Relaxed surfaces of InRh2S4 (Fd-3m)

Miller indices refer to the conventional cell with roughly a = 10.2 Å. A slab's termination, or an adsorbate's site, needn't be the most stable one. Unless it was free, the lattice is the bulk crystal's, which may come from another functional.

A (100) slab (8 In, 16 Rh and 32 S atoms), relaxed in r2SCAN with the first 26 atoms held:
56
Lattice="7.2953 0 0 0 14.5905 0 0 0 24.6571" pbc="T T F"
S 1.546 1.824 10.843
S 5.749 1.824 10.843
S 1.546 9.119 10.843
S 5.749 9.119 10.843
Rh 0 0 11.039
Rh 0 3.648 11.039
Rh 0 7.295 11.039
Rh 0 10.943 11.039
S 1.546 5.471 11.235
S 5.749 5.471 11.235
S 1.546 12.767 11.235
S 5.749 12.767 11.235
In 3.648 1.824 12.329
In 3.648 9.119 12.329
S 0 3.925 13.422
S 0 7.018 13.422
S 0 11.22 13.422
S 0 14.313 13.422
Rh 1.824 5.471 13.618
Rh 5.471 5.471 13.618
Rh 1.824 12.767 13.618
Rh 5.471 12.767 13.618
S 3.648 3.925 13.814
S 3.648 7.018 13.814
S 3.648 11.22 13.814
S 3.648 14.313 13.814
In 0 12.767 6.794
S 3.648 0.277 8.349
S 3.648 10.666 8.349
S 3.648 3.312 8.402
S 3.648 7.631 8.402
Rh 1.807 1.821 8.614
Rh 5.488 1.821 8.614
S 0 3.37 8.65
S 0 7.573 8.65
Rh 1.807 9.121 8.614
Rh 5.488 9.121 8.614
S 0 0.246 8.652
S 0 10.696 8.652
In 3.648 5.471 9.691
In 3.648 12.767 9.706
In 0 1.835 14.959
In 0 9.108 14.959
Rh 3.648 3.684 16.031
S 2.099 5.471 16.005
S 5.197 5.471 16.005
Rh 3.648 7.259 16.031
S 2.074 12.767 16.007
S 5.222 12.767 16.007
Rh 3.648 0.001 16.058
Rh 3.648 10.941 16.058
S 2.131 1.814 16.283
S 5.164 1.814 16.283
S 2.131 9.129 16.283
S 5.164 9.129 16.283
In 0 12.767 17.854

A (100) slab (4 In, 8 Rh and 16 S atoms), relaxed in r2SCAN with the first 14 atoms held:
28
Lattice="7.2953 0 0 0 7.2953 0 0 0 23.5637" pbc="T T F"
In 1.824 3.648 9.749
S 5.471 1.546 10.843
S 5.471 5.749 10.843
Rh 0 0 11.039
Rh 3.648 0 11.039
S 1.824 1.546 11.235
S 1.824 5.749 11.235
In 5.471 3.648 12.329
S 0.278 0 13.422
S 3.37 0 13.422
Rh 1.824 1.824 13.618
Rh 1.824 5.471 13.618
S 0.278 3.648 13.814
S 3.37 3.648 13.814
In 1.824 0 6.82
S 3.948 3.648 8.351
S 6.995 3.648 8.351
S 3.903 0 8.648
S 7.04 0 8.648
Rh 5.471 1.828 8.586
Rh 5.471 5.467 8.586
In 5.471 0 14.986
S 1.824 2.092 16.002
Rh 0.034 3.648 16.016
Rh 3.613 3.648 16.016
S 1.824 5.203 16.002
S 5.471 2.136 16.248
S 5.471 5.159 16.248

A (111) slab (4 In, 8 Rh and 16 S atoms), relaxed in r2SCAN with the first 11 atoms held:
28
Lattice="7.2953 0 0 -3.6476 6.3179 0 0 0 25.5086" pbc="T T F"
S 1.824 3.159 11.297
S 3.925 0.16 11.524
S 7.018 0.16 11.524
S 5.471 2.838 11.524
In -1.824 5.265 12.382
Rh 5.471 1.053 13.127
In 1.824 3.159 13.871
S -0.278 1.946 14.729
S 3.925 1.946 14.729
S 1.824 5.585 14.729
S -1.824 5.265 14.956
In -1.824 5.265 7.146
Rh 1.824 3.159 7.677
S 1.824 1.25 8.869
S 0.171 4.113 8.869
S 3.477 4.113 8.869
S 5.471 1.053 8.957
Rh -0.015 2.097 10.159
Rh 3.662 2.097 10.159
Rh 1.824 5.282 10.159
Rh 3.656 0.005 16.09
Rh 7.287 0.005 16.09
Rh 5.471 3.15 16.09
S 5.471 1.053 17.279
In 1.824 3.159 17.288
S 1.824 0.768 17.441
S -0.247 4.354 17.441
S 3.894 4.354 17.441

A (311) slab (8 In, 16 Rh and 32 S atoms), relaxed in r2SCAN with the first 20 atoms held:
56
Lattice="7.2953 0 0 -3.6476 12.0978 0 0 0 27.6197" pbc="T T F"
In 5.471 0.55 11.506
S -1.824 10.281 11.599
S 1.824 10.113 11.954
S 0.278 4.316 12.073
S 3.37 4.316 12.073
Rh 1.824 6.049 12.673
S 0.278 7.782 13.273
S 3.37 7.782 13.273
S 1.824 1.984 13.391
S 5.471 1.817 13.746
In -1.824 11.548 13.839
Rh 0 3.299 14.228
Rh 3.648 3.299 14.228
Rh 1.824 9.348 14.228
In -1.824 7.149 14.617
S 1.824 4.782 14.71
S 5.471 4.614 15.065
S 0.278 10.914 15.183
S 3.37 10.914 15.183
Rh 5.471 0.55 15.784
S 5.471 1.036 7.338
S 1.824 0.826 7.57
In 1.824 6.299 8.034
Rh 0.023 2.259 8.212
Rh 3.624 2.259 8.212
In 1.824 11.034 8.514
S 5.471 3.746 8.614
S 1.824 3.636 8.916
S -0.233 9.876 8.979
S 3.88 9.876 8.979
Rh -1.824 11.596 9.601
S 0.312 1.207 10.21
S 3.335 1.207 10.21
S -1.824 7.432 10.335
S 1.824 7.288 10.629
In 5.471 4.989 10.764
Rh 1.824 2.755 11.14
Rh 0.004 8.791 11.124
Rh 3.644 8.791 11.124
S -0.246 2.258 16.387
S 3.893 2.258 16.387
S 1.824 8.539 16.497
S -1.824 8.459 16.75
In 1.824 5.998 17.014
Rh 5.471 3.851 17.193
Rh 0.01 9.881 17.294
Rh 3.638 9.881 17.294
S 1.824 11.385 17.856
S -1.824 11.24 18.021
S -0.304 5.39 18.19
S 3.952 5.39 18.19
In 1.824 2.059 18.336
Rh -1.824 7.172 18.636
S -0.238 8.763 19.375
S 3.885 8.763 19.375
Rh -1.824 10.19 20.03

A (211) slab (10 In, 20 Rh and 40 S atoms), relaxed in r2SCAN with the first 34 atoms held:
70
Lattice="7.2953 0 0 0 17.8697 0 0 0 26.9758" pbc="T T F"
Rh 5.471 0 11.382
S 5.471 4.127 11.382
In 5.471 6.701 11.382
Rh 1.824 8.935 11.382
In 5.471 11.169 11.382
S 5.471 13.742 11.382
S 1.824 13.516 11.702
S 3.925 1.602 12.275
S 7.018 1.602 12.275
Rh 0 14.891 12.435
Rh 3.648 14.891 12.435
S 0.278 10.311 12.595
S 3.37 10.311 12.595
S 5.471 16.267 13.167
In 1.824 0.745 13.488
Rh 5.471 2.978 13.488
In 1.824 5.212 13.488
S 1.824 7.786 13.488
Rh 1.824 11.913 13.488
S 1.824 16.041 13.488
S 5.471 7.559 13.808
S 0.278 13.516 14.381
S 3.37 13.516 14.381
Rh 0 8.935 14.541
Rh 3.648 8.935 14.541
S 3.925 4.354 14.701
S 7.018 4.354 14.701
S 1.824 10.311 15.273
S 5.471 1.829 15.594
Rh 5.471 5.957 15.594
S 5.471 10.084 15.594
In 5.471 12.658 15.594
Rh 1.824 14.891 15.594
In 5.471 17.125 15.594
Rh 1.824 3.173 7.626
S 0.229 4.444 8.523
S 3.419 4.444 8.523
In 1.824 16.873 8.554
S 1.824 1.764 9.398
Rh 1.824 5.876 9.542
S 5.471 1.596 9.552
Rh 5.471 15.169 9.632
S 0.284 7.541 10.241
S 3.364 7.541 10.241
Rh 3.658 2.972 10.374
Rh 7.285 2.972 10.374
S 3.806 16.368 10.558
S 7.137 16.368 10.558
S 1.824 4.282 11.166
S 1.824 1.589 15.862
S 3.892 7.522 16.493
S 7.05 7.522 16.493
Rh 3.66 2.965 16.619
Rh 7.283 2.965 16.619
In 1.824 6.3 16.583
S 0.304 16.254 16.756
S 3.344 16.254 16.756
S 5.471 4.348 17.405
S 1.824 4.14 17.631
S 1.824 13.64 17.64
Rh 1.824 17.833 17.631
S 5.471 13.495 17.925
In 1.824 10.813 17.986
S 0.242 1.537 18.536
S 3.406 1.537 18.536
Rh 0.022 14.896 18.552
Rh 3.625 14.896 18.552
In 5.471 0.359 18.862
S 1.824 16.199 19.422
S 5.471 15.948 19.633
